Relaxed point defects in Co28Al (I-43m)

Each is one defect in a periodic cell, named by the atoms that it adds and removes. Nearby atoms may have rearranged, and its site needn't be the most stable one. Unless it was free, the lattice is the bulk crystal's, which may come from another functional.

One Co vacancy (Al2Co55, net moment 100.1 μB), relaxed in r2SCAN:
57
Lattice="0 0 -8.5906 0 8.5906 0 8.5906 8.5906 -8.5906" pbc="T T T"
Al 8.588 8.588 -17.101
Co 7.012 7.012 -15.548
Co 7.798 9.378 -14.742
Co 8.209 11.677 -14.123
Co 5.103 6.741 -13.67
Co 6.741 13.694 -13.67
Co 7.419 7.419 -13.173
Co 7.316 9.872 -12.557
Co 3.552 6.706 -12.094
Co 5.039 10.465 -12.099
Co 6.706 12.143 -12.094
Co 5.576 8.266 -11.658
Co 8.266 14.167 -11.658
Co 5.907 5.907 -11.288
Co 8.155 8.155 -11.037
Co 3.51 5.065 -10.449
Co 5.065 12.1 -10.449
Co 1.613 6.958 -10.164
Co 6.958 10.203 -10.164
Co 3.983 7.365 -9.802
Co 4.599 9.797 -9.797
Co 7.365 12.573 -9.802
Co 2.323 9.317 -9.491
Co 6.241 7.846 -9.431
Co 7.846 14.832 -9.431
Co 3.031 3.031 -8.94
Co 5.535 5.535 -8.947
Co 3.09 5.481 -8.237
Co 5.481 11.68 -8.237
Co 0.786 6.137 -7.808
Co 2.436 7.802 -7.837
Co 6.137 9.377 -7.808
Co 7.802 11.026 -7.837
Co 1.199 3.897 -7.396
Co 4.666 7.374 -7.401
Co 3.897 9.79 -7.396
Co 7.374 13.256 -7.401
Co 1.555 1.555 -6.918
Co 3.498 3.498 -6.725
Co 5.077 5.077 -6.73
Co 0.787 7.798 -6.152
Co 2.714 5.859 -5.888
Co 5.859 11.305 -5.888
Co 0.368 5.488 -5.511
Co 3.087 8.209 -5.533
Co 5.488 8.959 -5.511
Co 1.833 3.463 -5.067
Co 3.463 10.423 -5.067
Co 1.141 1.141 -4.468
Al 4.291 4.291 -4.309
Co 1.282 7.316 -3.967
Co 1.874 5.039 -3.508
Co 0.317 3.062 -3.076
Co 3.062 8.907 -3.076
Co 2.688 2.688 -2.7
Co 1.206 4.599 -1.206
Co 0.727 2.323 -0.901

Cu in place of one Co atom (Al2Co55Cu, net moment 99.4 μB), relaxed in r2SCAN:
58
Lattice="0 0 -8.5906 0 8.5906 0 8.5906 8.5906 -8.5906" pbc="T T T"
Co 7.814 11.03 -16.385
Co 7.382 13.252 -15.965
Co 7.007 15.596 -15.589
Co 7.815 9.388 -14.743
Co 5.526 8.944 -14.092
Co 8.229 11.687 -14.086
Co 5.083 6.725 -13.667
Co 6.726 13.672 -13.667
Co 7.384 15.973 -13.238
Co 7.381 9.808 -12.521
Co 3.517 6.723 -12.101
Co 5.072 10.458 -12.112
Co 6.725 12.106 -12.101
Co 5.509 8.24 -11.675
Co 3.092 8.943 -11.658
Co 8.242 14.098 -11.675
Co 5.89 14.479 -11.294
Co 7.81 16.398 -11.02
Co 3.517 5.08 -10.459
Co 5.083 12.105 -10.458
Co 1.595 7.004 -10.178
Co 7.006 10.184 -10.177
Co 1.219 4.66 -9.802
Co 3.945 7.381 -9.801
Co 4.662 9.807 -9.802
Co 7.383 12.534 -9.8
Co 0.798 2.438 -9.368
Co 6.163 7.807 -9.375
Co 2.44 9.386 -9.369
Co 7.81 14.752 -9.375
Co 3.097 11.685 -8.955
Co 5.509 14.098 -8.942
Al 8.588 17.178 -8.595
Co 3.092 5.524 -8.239
Co 5.526 11.681 -8.239
Co 0.782 6.177 -7.812
Co 2.441 7.813 -7.796
Co 6.179 9.371 -7.811
Co 1.213 3.99 -7.38
Co 4.663 7.38 -7.375
Co 3.991 9.803 -7.379
Cu 1.556 10.145 -7.037
Co 3.501 12.091 -6.739
Co 5.072 13.661 -6.724
Co 0.798 7.814 -6.154
Co 2.708 5.878 -5.886
Co 5.879 11.297 -5.885
Co 0.355 5.525 -5.502
Co 3.098 8.227 -5.496
Co 1.854 3.5 -5.092
Co 3.501 10.443 -5.091
Co 1.213 9.802 -4.602
Al 4.294 12.882 -4.3
Co 1.219 7.379 -3.931
Co 1.869 5.069 -3.522
Co 0.354 3.089 -3.067
Co 2.708 11.296 -2.714
Co 0.782 9.37 -2.415

Cu in place of one Al atom (AlCo56Cu, net moment 101.3 μB), relaxed in r2SCAN:
58
Lattice="0 0 -8.5906 0 8.5906 0 8.5906 8.5906 -8.5906" pbc="T T T"
Co 7.809 9.372 -14.755
Co 8.241 11.671 -14.101
Co 6.725 13.668 -13.668
Co 7.375 7.375 -13.237
Co 7.375 9.807 -12.535
Co 5.077 10.456 -12.104
Co 6.725 12.104 -12.104
Co 5.51 8.241 -11.671
Co 8.241 14.101 -11.671
Co 5.887 5.887 -11.294
Co 7.809 7.809 -11.017
Co 3.513 5.077 -10.456
Co 5.077 12.104 -10.456
Co 7.034 10.147 -10.147
Co 3.944 7.375 -9.807
Co 4.646 9.807 -9.807
Co 7.375 12.535 -9.807
Co 6.165 7.809 -9.372
Co 2.426 9.372 -9.372
Co 7.809 14.755 -9.372
Co 3.08 3.08 -8.94
Co 5.51 5.51 -8.94
Co 3.08 5.51 -8.241
Co 5.51 11.671 -8.241
Co 0.782 6.165 -7.809
Co 2.426 7.809 -7.809
Co 6.165 9.372 -7.809
Co 7.809 11.017 -7.809
Co 1.216 3.944 -7.375
Co 4.646 7.375 -7.375
Co 3.944 9.807 -7.375
Co 7.375 13.237 -7.375
Co 1.557 1.557 -7.034
Co 7.034 7.034 -7.034
Co 3.513 3.513 -6.725
Co 5.077 5.077 -6.725
Co 0.782 7.809 -6.165
Co 2.703 5.887 -5.887
Co 5.887 11.294 -5.887
Co 0.35 5.51 -5.51
Co 3.08 8.241 -5.51
Co 5.51 8.94 -5.51
Co 1.866 3.513 -5.077
Co 5.077 6.725 -5.077
Co 3.513 10.456 -5.077
Co 1.216 1.216 -4.646
Al 4.295 4.295 -4.295
Co 1.216 7.375 -3.944
Co 1.866 5.077 -3.513
Co 3.513 6.725 -3.513
Co 0.35 3.08 -3.08
Co 3.08 8.94 -3.08
Co 2.703 2.703 -2.703
Co 0.782 0.782 -2.426
Co 1.557 7.034 -1.557
Co 1.216 4.646 -1.216
Co 0.782 2.426 -0.782
Cu 0 0 0

P in place of one Co atom (Al2Co55P, net moment 98.7 μB), relaxed in r2SCAN:
58
Lattice="0 0 -8.5906 0 8.5906 0 8.5906 8.5906 -8.5906" pbc="T T T"
Al 8.576 17.165 -17.133
Co 7.809 11.018 -16.391
Co 7.382 13.239 -15.968
Co 7.002 15.591 -15.569
Co 7.808 9.373 -14.74
Co 5.504 8.948 -14.092
Co 8.235 11.673 -14.089
Co 5.084 6.728 -13.666
Co 6.729 13.673 -13.666
Co 7.378 15.967 -13.217
Co 7.341 9.802 -12.534
Co 3.524 6.725 -12.097
Co 5.07 10.462 -12.11
Co 6.727 12.113 -12.097
Co 5.509 8.245 -11.667
Co 3.093 8.945 -11.662
Co 8.247 14.098 -11.667
Co 2.748 11.337 -11.329
Co 5.911 14.5 -11.284
Co 7.9 16.489 -11.014
Co 3.522 5.085 -10.455
Co 5.086 12.11 -10.455
Co 1.599 6.973 -10.168
Co 6.975 10.187 -10.167
Co 1.224 4.646 -9.799
Co 3.947 7.389 -9.794
Co 4.648 9.813 -9.799
Co 7.391 12.536 -9.794
Co 6.181 7.815 -9.381
Co 2.403 9.362 -9.394
Co 7.816 14.77 -9.381
Co 3.087 11.676 -8.951
Co 5.517 14.106 -8.944
Co 3.089 5.515 -8.237
Co 5.517 11.678 -8.237
Co 0.783 6.154 -7.802
Co 2.429 7.807 -7.801
Co 6.156 9.372 -7.802
Co 1.209 3.925 -7.398
Co 4.65 7.38 -7.377
Co 3.927 9.797 -7.399
Co 1.575 10.163 -6.986
Co 3.514 12.103 -6.739
Co 5.083 13.671 -6.725
Co 0.784 7.807 -6.15
Co 2.713 5.883 -5.887
Co 5.885 11.302 -5.887
Co 0.359 5.502 -5.501
Co 3.084 8.233 -5.499
Co 1.866 3.511 -5.095
Co 3.513 10.455 -5.096
Co 1.21 9.798 -4.628
Al 4.299 12.887 -4.299
Co 1.213 7.338 -3.944
Co 1.873 5.068 -3.519
Co 0.356 3.091 -3.071
P 0.838 9.427 -2.467
Co 0.774 2.401 -0.803

P in place of one Al atom (AlCo56P, net moment 102.3 μB), relaxed in r2SCAN:
58
Lattice="0 0 -8.5906 0 8.5906 0 8.5906 8.5906 -8.5906" pbc="T T T"
Co 7.812 9.37 -14.762
Co 8.24 11.668 -14.103
Co 6.726 13.668 -13.668
Co 7.378 7.378 -13.226
Co 7.378 9.803 -12.546
Co 5.077 10.455 -12.104
Co 6.726 12.104 -12.104
Co 5.513 8.24 -11.668
Co 8.24 14.103 -11.668
Co 5.886 5.886 -11.295
Co 7.812 7.812 -11.01
Co 3.513 5.077 -10.455
Co 5.077 12.104 -10.455
Co 6.982 10.2 -10.2
Co 3.955 7.378 -9.803
Co 4.635 9.803 -9.803
Co 7.378 12.546 -9.803
Co 6.172 7.812 -9.37
Co 2.419 9.37 -9.37
Co 7.812 14.762 -9.37
Co 3.078 3.078 -8.941
Co 5.513 5.513 -8.941
Co 3.078 5.513 -8.24
Co 5.513 11.668 -8.24
Co 0.779 6.172 -7.812
Co 2.419 7.812 -7.812
Co 6.172 9.37 -7.812
Co 7.812 11.01 -7.812
Co 1.213 3.955 -7.378
Co 4.635 7.378 -7.378
Co 3.955 9.803 -7.378
Co 7.378 13.226 -7.378
Co 1.609 1.609 -6.982
Co 6.982 6.982 -6.982
Co 3.513 3.513 -6.726
Co 5.077 5.077 -6.726
Co 0.779 7.812 -6.172
Co 2.705 5.886 -5.886
Co 5.886 11.295 -5.886
Co 0.351 5.513 -5.513
Co 3.078 8.24 -5.513
Co 5.513 8.941 -5.513
Co 1.865 3.513 -5.077
Co 5.077 6.726 -5.077
Co 3.513 10.455 -5.077
Co 1.213 1.213 -4.635
Al 4.295 4.295 -4.295
Co 1.213 7.378 -3.955
Co 1.865 5.077 -3.513
Co 3.513 6.726 -3.513
Co 0.351 3.078 -3.078
Co 3.078 8.941 -3.078
Co 2.705 2.705 -2.705
Co 0.779 0.779 -2.419
Co 1.609 6.982 -1.609
Co 1.213 4.635 -1.213
Co 0.779 2.419 -0.779
P 0 0 0

Sb in place of one Co atom (Al2Co55Sb, net moment 98.9 μB), relaxed in r2SCAN:
58
Lattice="0 0 -8.5906 0 8.5906 0 8.5906 8.5906 -8.5906" pbc="T T T"
Co 7.788 9.372 -14.733
Co 5.884 11.302 -14.471
Co 5.537 8.942 -14.103
Co 8.202 11.723 -14.05
Co 5.083 6.723 -13.669
Co 6.725 13.672 -13.669
Co 7.377 15.966 -13.243
Al 4.3 12.888 -12.884
Co 7.383 9.799 -12.515
Co 3.515 6.723 -12.101
Co 5.085 10.45 -12.098
Co 6.725 12.104 -12.1
Co 5.499 8.231 -11.685
Co 8.233 14.088 -11.684
Co 3.08 8.941 -11.649
Co 2.713 11.301 -11.3
Co 5.879 14.467 -11.305
Co 7.794 16.383 -11.036
Co 3.515 5.081 -10.459
Co 5.083 12.103 -10.459
Co 7.005 10.174 -10.179
Co 3.942 7.374 -9.808
Co 4.669 9.798 -9.8
Co 7.376 12.53 -9.807
Co 6.148 7.792 -9.39
Co 2.451 9.371 -9.397
Co 7.794 14.737 -9.39
Co 3.135 11.723 -8.982
Co 5.498 14.087 -8.951
Al 8.517 17.106 -8.667
Co 3.08 5.534 -8.241
Co 5.536 11.669 -8.24
Co 0.766 6.2 -7.826
Co 2.451 7.785 -7.811
Co 6.202 9.355 -7.827
Co 7.788 11.039 -7.811
Co 1.218 4.057 -7.374
Co 4.669 7.382 -7.384
Co 4.059 9.807 -7.374
Co 7.383 13.257 -7.383
Sb 1.595 10.183 -7
Co 7.005 15.593 -7.008
Co 3.534 12.123 -6.73
Co 5.085 13.674 -6.732
Co 0.783 7.786 -6.143
Co 2.713 5.882 -5.881
Co 0.353 5.535 -5.512
Co 3.135 8.2 -5.459
Co 1.863 3.532 -5.059
Co 3.534 10.452 -5.059
Co 1.218 9.808 -4.535
Co 1.21 7.382 -3.925
Co 1.861 5.083 -3.508
Co 0.352 3.079 -3.057
Co 0.767 9.356 -2.391
Co 1.585 7.003 -1.589
Co 1.21 4.667 -1.209
Co 0.783 2.449 -0.806

Sb in place of one Al atom (AlCo56Sb, net moment 101.9 μB), relaxed in r2SCAN:
58
Lattice="0 0 -8.5906 0 8.5906 0 8.5906 8.5906 -8.5906" pbc="T T T"
Co 7.804 11.05 -16.388
Co 7.378 13.243 -15.962
Co 6.974 15.563 -15.559
Co 7.804 9.385 -14.723
Co 5.885 11.303 -14.47
Co 5.509 8.947 -14.093
Co 8.24 11.68 -14.093
Co 5.081 6.726 -13.665
Co 6.729 13.67 -13.665
Co 7.378 15.967 -13.24
Al 4.3 12.889 -12.884
Co 7.378 9.811 -12.529
Co 3.518 6.727 -12.103
Co 5.081 10.46 -12.104
Co 6.729 12.107 -12.103
Co 5.508 8.239 -11.676
Co 3.091 8.948 -11.676
Co 8.241 14.097 -11.676
Co 2.714 11.302 -11.299
Co 5.885 14.473 -11.299
Co 7.803 16.392 -11.046
Co 3.519 5.079 -10.455
Co 5.081 12.107 -10.456
Co 1.625 6.972 -10.21
Co 6.974 10.213 -10.21
Co 1.222 4.652 -9.806
Co 3.944 7.376 -9.806
Co 4.654 9.811 -9.807
Co 7.378 12.533 -9.806
Co 0.796 2.459 -9.38
Co 6.137 7.802 -9.38
Co 2.461 9.384 -9.38
Co 7.804 14.726 -9.381
Co 3.091 11.68 -8.944
Co 5.509 14.097 -8.943
Sb 0.004 8.593 -8.589
Co 3.092 5.506 -8.234
Co 5.509 11.68 -8.235
Co 0.796 6.136 -7.798
Co 2.461 7.802 -7.798
Co 6.137 9.384 -7.798
Co 1.222 3.943 -7.372
Co 4.654 7.375 -7.371
Co 3.945 9.81 -7.372
Co 1.625 10.214 -6.968
Co 3.518 12.107 -6.723
Co 5.081 13.669 -6.722
Co 0.796 7.802 -6.132
Co 2.714 5.883 -5.879
Co 0.359 5.507 -5.502
Co 3.092 8.238 -5.502
Co 1.871 3.516 -5.075
Co 3.518 10.459 -5.076
Co 1.222 9.81 -4.648
Co 1.222 7.376 -3.939
Co 1.871 5.079 -3.513
Co 0.359 3.089 -3.085
Co 0.795 9.384 -2.456

Bi in place of one Co atom (Al2BiCo55, net moment 98.8 μB), relaxed in r2SCAN:
58
Lattice="0 0 -8.5906 0 8.5906 0 8.5906 8.5906 -8.5906" pbc="T T T"
Co 7.765 9.361 -14.724
Co 5.885 11.304 -14.468
Co 5.53 8.941 -14.097
Co 8.194 11.73 -14.043
Co 5.083 6.722 -13.669
Co 6.724 13.672 -13.668
Co 7.373 15.962 -13.242
Al 4.302 12.891 -12.881
Co 7.384 9.799 -12.51
Co 3.515 6.722 -12.101
Co 5.092 10.448 -12.091
Co 6.724 12.105 -12.1
Co 5.497 8.228 -11.686
Co 3.086 8.941 -11.655
Co 8.229 14.087 -11.686
Co 2.715 11.304 -11.299
Co 5.875 14.464 -11.308
Co 7.79 16.379 -11.04
Co 3.515 5.081 -10.46
Co 5.083 12.104 -10.46
Co 7.005 10.171 -10.179
Co 1.209 4.672 -9.799
Co 3.943 7.37 -9.812
Co 4.674 9.797 -9.799
Co 7.373 12.531 -9.811
Co 6.144 7.788 -9.394
Co 2.46 9.36 -9.421
Co 7.79 14.733 -9.394
Co 3.142 11.73 -8.99
Co 5.497 14.086 -8.954
Al 8.498 17.087 -8.686
Co 3.086 5.527 -8.241
Co 5.53 11.675 -8.241
Co 0.761 6.21 -7.831
Co 2.46 7.762 -7.822
Co 6.212 9.35 -7.832
Co 7.765 11.049 -7.821
Co 1.219 4.091 -7.373
Co 4.674 7.383 -7.385
Co 4.094 9.809 -7.373
Co 7.384 13.262 -7.383
Bi 1.59 10.177 -7.006
Co 7.005 15.594 -7.011
Co 3.546 12.135 -6.724
Co 5.092 13.681 -6.734
Co 0.773 7.763 -6.133
Co 2.716 5.883 -5.878
Co 0.352 5.528 -5.506
Co 3.142 8.193 -5.453
Co 1.869 3.544 -5.047
Co 3.546 10.458 -5.047
Co 1.219 1.219 -4.501
Co 1.21 7.383 -3.919
Co 1.859 5.09 -3.501
Co 0.352 3.085 -3.064
Co 0.761 9.351 -2.382
Co 1.582 7.003 -1.589
Co 0.772 2.458 -0.83

Bi in place of one Al atom (AlBiCo56, net moment 101.9 μB), relaxed in r2SCAN:
58
Lattice="0 0 -8.5906 0 8.5906 0 8.5906 8.5906 -8.5906" pbc="T T T"
Co 7.793 9.389 -14.705
Co 8.235 11.681 -14.091
Co 6.723 13.666 -13.666
Co 7.371 7.371 -13.248
Co 7.371 9.81 -12.524
Co 5.076 10.458 -12.106
Co 6.723 12.106 -12.106
Co 5.5 8.235 -11.681
Co 8.235 14.091 -11.681
Co 5.878 5.878 -11.304
Co 7.793 7.793 -11.067
Co 3.515 5.076 -10.458
Co 5.076 12.106 -10.458
Co 6.956 10.225 -10.225
Co 3.933 7.371 -9.81
Co 4.657 9.81 -9.81
Co 7.371 12.524 -9.81
Co 6.114 7.793 -9.389
Co 2.476 9.389 -9.389
Co 7.793 14.705 -9.389
Co 3.09 3.09 -8.946
Co 5.5 5.5 -8.946
Co 3.09 5.5 -8.235
Co 5.5 11.681 -8.235
Co 0.798 6.114 -7.793
Co 2.476 7.793 -7.793
Co 6.114 9.389 -7.793
Co 7.793 11.067 -7.793
Co 1.219 3.933 -7.371
Co 4.657 7.371 -7.371
Co 3.933 9.81 -7.371
Co 7.371 13.248 -7.371
Co 1.635 1.635 -6.956
Co 6.956 6.956 -6.956
Co 3.515 3.515 -6.723
Co 5.076 5.076 -6.723
Co 0.798 7.793 -6.114
Co 2.713 5.878 -5.878
Co 5.878 11.304 -5.878
Co 0.355 5.5 -5.5
Co 3.09 8.235 -5.5
Co 5.5 8.946 -5.5
Co 1.868 3.515 -5.076
Co 5.076 6.723 -5.076
Co 3.515 10.458 -5.076
Co 1.219 1.219 -4.657
Al 4.295 4.295 -4.295
Co 1.219 7.371 -3.933
Co 1.868 5.076 -3.515
Co 3.515 6.723 -3.515
Co 0.355 3.09 -3.09
Co 3.09 8.946 -3.09
Co 2.713 2.713 -2.713
Co 0.798 0.798 -2.476
Co 1.635 6.956 -1.635
Co 1.219 4.657 -1.219
Co 0.798 2.476 -0.798
Bi 0 0 0

Au in place of one Co atom (Al2AuCo55, net moment 99.4 μB), relaxed in r2SCAN:
58
Lattice="0 0 -8.5906 0 8.5906 0 8.5906 8.5906 -8.5906" pbc="T T T"
Co 7.379 13.261 -15.969
Co 7.007 15.595 -15.591
Co 7.785 9.374 -14.725
Co 5.523 8.938 -14.089
Co 8.224 11.691 -14.082
Co 5.08 6.722 -13.669
Co 6.724 13.669 -13.668
Co 7.377 15.966 -13.238
Co 7.379 9.804 -12.512
Co 3.515 6.722 -12.104
Co 5.078 10.455 -12.106
Co 6.724 12.104 -12.103
Co 5.505 8.234 -11.679
Co 3.095 8.938 -11.661
Co 8.236 14.094 -11.679
Co 5.884 14.473 -11.3
Co 7.802 16.391 -11.025
Co 3.515 5.079 -10.46
Co 5.08 12.104 -10.46
Co 1.593 7.005 -10.177
Co 7.007 10.182 -10.177
Co 1.215 4.67 -9.805
Co 3.946 7.375 -9.807
Co 4.672 9.804 -9.805
Co 7.377 12.535 -9.807
Co 6.159 7.8 -9.382
Co 2.459 9.374 -9.398
Co 7.802 14.747 -9.382
Co 3.102 11.691 -8.96
Co 5.505 14.094 -8.948
Al 8.566 17.155 -8.617
Co 3.095 5.521 -8.244
Co 5.523 11.684 -8.244
Co 0.77 6.204 -7.823
Co 2.459 7.783 -7.808
Co 6.206 9.359 -7.823
Co 7.785 11.048 -7.808
Co 1.216 4.057 -7.377
Co 4.672 7.377 -7.378
Co 4.059 9.805 -7.377
Au 1.56 10.148 -7.033
Co 3.518 12.107 -6.733
Co 5.078 13.666 -6.727
Co 0.785 7.784 -6.134
Co 2.709 5.879 -5.884
Co 5.88 11.298 -5.884
Co 0.35 5.521 -5.499
Co 3.102 8.222 -5.491
Co 1.861 3.516 -5.076
Co 3.518 10.449 -5.075
Co 1.216 9.805 -4.534
Al 4.296 12.885 -4.297
Co 1.215 7.377 -3.921
Co 1.867 5.076 -3.516
Co 0.35 3.093 -3.071
Co 2.709 11.298 -2.713
Co 0.77 9.359 -2.387
Co 0.786 2.457 -0.808

Au in place of one Al atom (AlAuCo56, net moment 101.4 μB), relaxed in r2SCAN:
58
Lattice="0 0 -8.5906 0 8.5906 0 8.5906 8.5906 -8.5906" pbc="T T T"
Co 7.799 9.382 -14.732
Co 8.241 11.675 -14.097
Co 6.723 13.667 -13.667
Co 7.371 7.371 -13.242
Co 7.371 9.81 -12.53
Co 5.076 10.458 -12.105
Co 6.723 12.105 -12.105
Co 5.507 8.241 -11.675
Co 8.241 14.097 -11.675
Co 5.884 5.884 -11.298
Co 7.799 7.799 -11.04
Co 3.515 5.076 -10.458
Co 5.076 12.105 -10.458
Co 7.009 10.172 -10.172
Co 3.94 7.371 -9.81
Co 4.651 9.81 -9.81
Co 7.371 12.53 -9.81
Co 6.141 7.799 -9.382
Co 2.449 9.382 -9.382
Co 7.799 14.732 -9.382
Co 3.084 3.084 -8.94
Co 5.507 5.507 -8.94
Co 3.084 5.507 -8.241
Co 5.507 11.675 -8.241
Co 0.791 6.141 -7.799
Co 2.449 7.799 -7.799
Co 6.141 9.382 -7.799
Co 7.799 11.04 -7.799
Co 1.219 3.94 -7.371
Co 4.651 7.371 -7.371
Co 3.94 9.81 -7.371
Co 7.371 13.242 -7.371
Co 1.582 1.582 -7.009
Co 7.009 7.009 -7.009
Co 3.515 3.515 -6.723
Co 5.076 5.076 -6.723
Co 0.791 7.799 -6.141
Co 2.707 5.884 -5.884
Co 5.884 11.298 -5.884
Co 0.35 5.507 -5.507
Co 3.084 8.241 -5.507
Co 5.507 8.94 -5.507
Co 1.867 3.515 -5.076
Co 5.076 6.723 -5.076
Co 3.515 10.458 -5.076
Co 1.219 1.219 -4.651
Al 4.295 4.295 -4.295
Co 1.219 7.371 -3.94
Co 1.867 5.076 -3.515
Co 3.515 6.723 -3.515
Co 0.35 3.084 -3.084
Co 3.084 8.94 -3.084
Co 2.707 2.707 -2.707
Co 0.791 0.791 -2.449
Co 1.582 7.009 -1.582
Co 1.219 4.651 -1.219
Co 0.791 2.449 -0.791
Au 0 0 0

Li in place of one Co atom (Al2Co55Li, net moment 99 μB), relaxed in r2SCAN:
58
Lattice="0 0 -8.5906 0 8.5906 0 8.5906 8.5906 -8.5906" pbc="T T T"
Co 7.81 11.025 -16.393
Co 7.383 13.247 -15.963
Co 7.004 15.593 -15.588
Co 7.81 9.38 -14.748
Co 5.522 8.945 -14.09
Co 8.231 11.682 -14.09
Co 5.084 6.725 -13.665
Co 6.727 13.673 -13.665
Co 7.383 15.972 -13.236
Co 7.383 9.809 -12.526
Co 3.519 6.725 -12.1
Co 5.076 10.458 -12.108
Co 6.727 12.107 -12.1
Co 5.512 8.241 -11.672
Co 3.094 8.944 -11.662
Co 8.243 14.101 -11.672
Co 5.891 14.48 -11.293
Co 7.811 16.4 -11.018
Co 3.518 5.082 -10.458
Co 5.084 12.107 -10.457
Co 1.595 7.002 -10.18
Co 7.004 10.184 -10.18
Co 1.22 4.656 -9.801
Co 3.948 7.381 -9.801
Co 4.658 9.809 -9.801
Co 7.383 12.537 -9.801
Co 0.791 2.434 -9.374
Co 6.165 7.81 -9.372
Co 2.436 9.38 -9.374
Co 7.811 14.754 -9.372
Co 3.093 11.682 -8.953
Co 5.512 14.101 -8.941
Al 8.582 17.171 -8.601
Co 3.094 5.52 -8.238
Co 5.522 11.683 -8.238
Co 0.786 6.171 -7.807
Co 2.436 7.808 -7.802
Co 6.173 9.375 -7.807
Co 1.211 3.985 -7.382
Co 4.658 7.381 -7.373
Co 3.986 9.8 -7.382
Li 1.576 10.165 -7.017
Co 3.505 12.094 -6.738
Co 5.076 13.665 -6.724
Co 0.792 7.808 -6.157
Co 2.709 5.88 -5.884
Co 5.882 11.298 -5.884
Co 0.356 5.52 -5.5
Co 3.093 8.229 -5.5
Co 1.856 3.503 -5.088
Co 3.505 10.445 -5.088
Co 1.211 9.8 -4.607
Al 4.295 12.884 -4.299
Co 1.22 7.381 -3.936
Co 1.869 5.074 -3.518
Co 0.356 3.092 -3.072
Co 2.709 11.298 -2.712
Co 0.786 9.375 -2.42

Li in place of one Al atom (AlCo56Li, net moment 100.7 μB), relaxed in r2SCAN:
58
Lattice="0 0 -8.5906 0 8.5906 0 8.5906 8.5906 -8.5906" pbc="T T T"
Co 7.813 11.021 -16.397
Co 7.383 13.245 -15.968
Co 7.004 15.593 -15.59
Co 7.813 9.376 -14.752
Co 5.891 11.297 -14.476
Co 5.514 8.943 -14.099
Co 8.244 11.674 -14.098
Co 5.081 6.726 -13.666
Co 6.728 13.67 -13.666
Co 7.384 15.972 -13.242
Al 4.3 12.888 -12.884
Co 7.383 9.805 -12.527
Co 3.518 6.727 -12.102
Co 5.081 10.46 -12.103
Co 6.728 12.107 -12.103
Co 5.514 8.243 -11.67
Co 3.085 8.943 -11.67
Co 8.245 14.102 -11.67
Co 2.708 11.297 -11.293
Co 5.891 14.48 -11.293
Co 7.813 16.401 -11.017
Co 3.518 5.079 -10.455
Co 5.081 12.107 -10.456
Co 1.595 7.002 -10.18
Co 7.004 10.183 -10.18
Co 1.216 4.654 -9.801
Co 3.942 7.382 -9.8
Co 4.656 9.805 -9.801
Co 7.383 12.531 -9.801
Co 0.787 2.43 -9.371
Co 6.167 7.811 -9.372
Co 2.432 9.375 -9.371
Co 7.813 14.756 -9.372
Co 3.085 11.674 -8.939
Co 5.514 14.103 -8.939
Li 0.004 8.593 -8.589
Co 3.085 5.512 -8.239
Co 5.514 11.674 -8.239
Co 0.787 6.166 -7.807
Co 2.432 7.811 -7.806
Co 6.167 9.375 -7.807
Co 1.216 3.941 -7.377
Co 4.656 7.381 -7.377
Co 3.943 9.805 -7.378
Co 1.595 10.184 -6.998
Co 3.518 12.106 -6.723
Co 5.081 13.67 -6.722
Co 0.787 7.811 -6.162
Co 2.708 5.89 -5.885
Co 0.354 5.513 -5.509
Co 3.086 8.243 -5.508
Co 1.871 3.516 -5.076
Co 3.518 10.459 -5.076
Co 1.216 9.805 -4.65
Co 1.216 7.381 -3.937
Co 1.871 5.079 -3.512
Co 0.354 3.083 -3.079
Co 0.787 9.375 -2.426

Mo in place of one Co atom (Al2Co55Mo, net moment 98.6 μB), relaxed in r2SCAN:
58
Lattice="0 0 -8.5906 0 8.5906 0 8.5906 8.5906 -8.5906" pbc="T T T"
Co 6.996 6.996 -15.586
Co 7.785 9.357 -14.739
Co 8.234 11.67 -14.101
Co 6.726 13.668 -13.668
Co 7.37 7.37 -13.23
Co 7.38 9.8 -12.529
Co 5.087 10.456 -12.095
Co 6.726 12.104 -12.104
Co 5.508 8.236 -11.673
Co 8.236 14.099 -11.673
Co 5.883 5.883 -11.298
Co 7.808 7.808 -11.018
Co 3.513 5.077 -10.455
Co 5.077 12.104 -10.455
Co 1.595 6.996 -10.185
Co 6.996 10.186 -10.185
Co 3.951 7.37 -9.812
Co 4.653 9.8 -9.801
Co 7.37 12.542 -9.812
Co 6.163 7.808 -9.374
Co 2.442 9.357 -9.396
Co 7.808 14.754 -9.374
Co 3.08 3.08 -8.947
Co 5.508 5.508 -8.945
Al 8.567 8.567 -8.614
Co 3.085 5.503 -8.237
Co 5.503 11.675 -8.237
Co 0.778 6.188 -7.812
Co 2.442 7.785 -7.824
Co 6.188 9.369 -7.812
Co 7.785 11.033 -7.824
Co 1.21 3.998 -7.381
Co 4.653 7.38 -7.382
Co 3.998 9.8 -7.381
Co 7.38 13.243 -7.382
Mo 1.577 1.577 -7.014
Co 3.524 3.524 -6.726
Co 5.087 5.087 -6.725
Co 0.766 7.785 -6.149
Co 2.707 5.883 -5.883
Co 5.883 11.298 -5.883
Co 0.354 5.503 -5.506
Co 3.08 8.234 -5.511
Co 5.503 8.944 -5.506
Co 1.865 3.524 -5.067
Co 5.077 6.726 -5.077
Co 3.524 10.456 -5.067
Co 1.21 1.21 -4.592
Al 4.295 4.295 -4.295
Co 1.209 7.38 -3.938
Co 1.865 5.087 -3.504
Co 3.513 6.726 -3.514
Co 0.354 3.085 -3.088
Co 3.085 8.944 -3.088
Co 2.707 2.707 -2.708
Co 0.778 0.778 -2.402
Co 1.209 4.653 -1.211
Co 0.766 2.442 -0.805
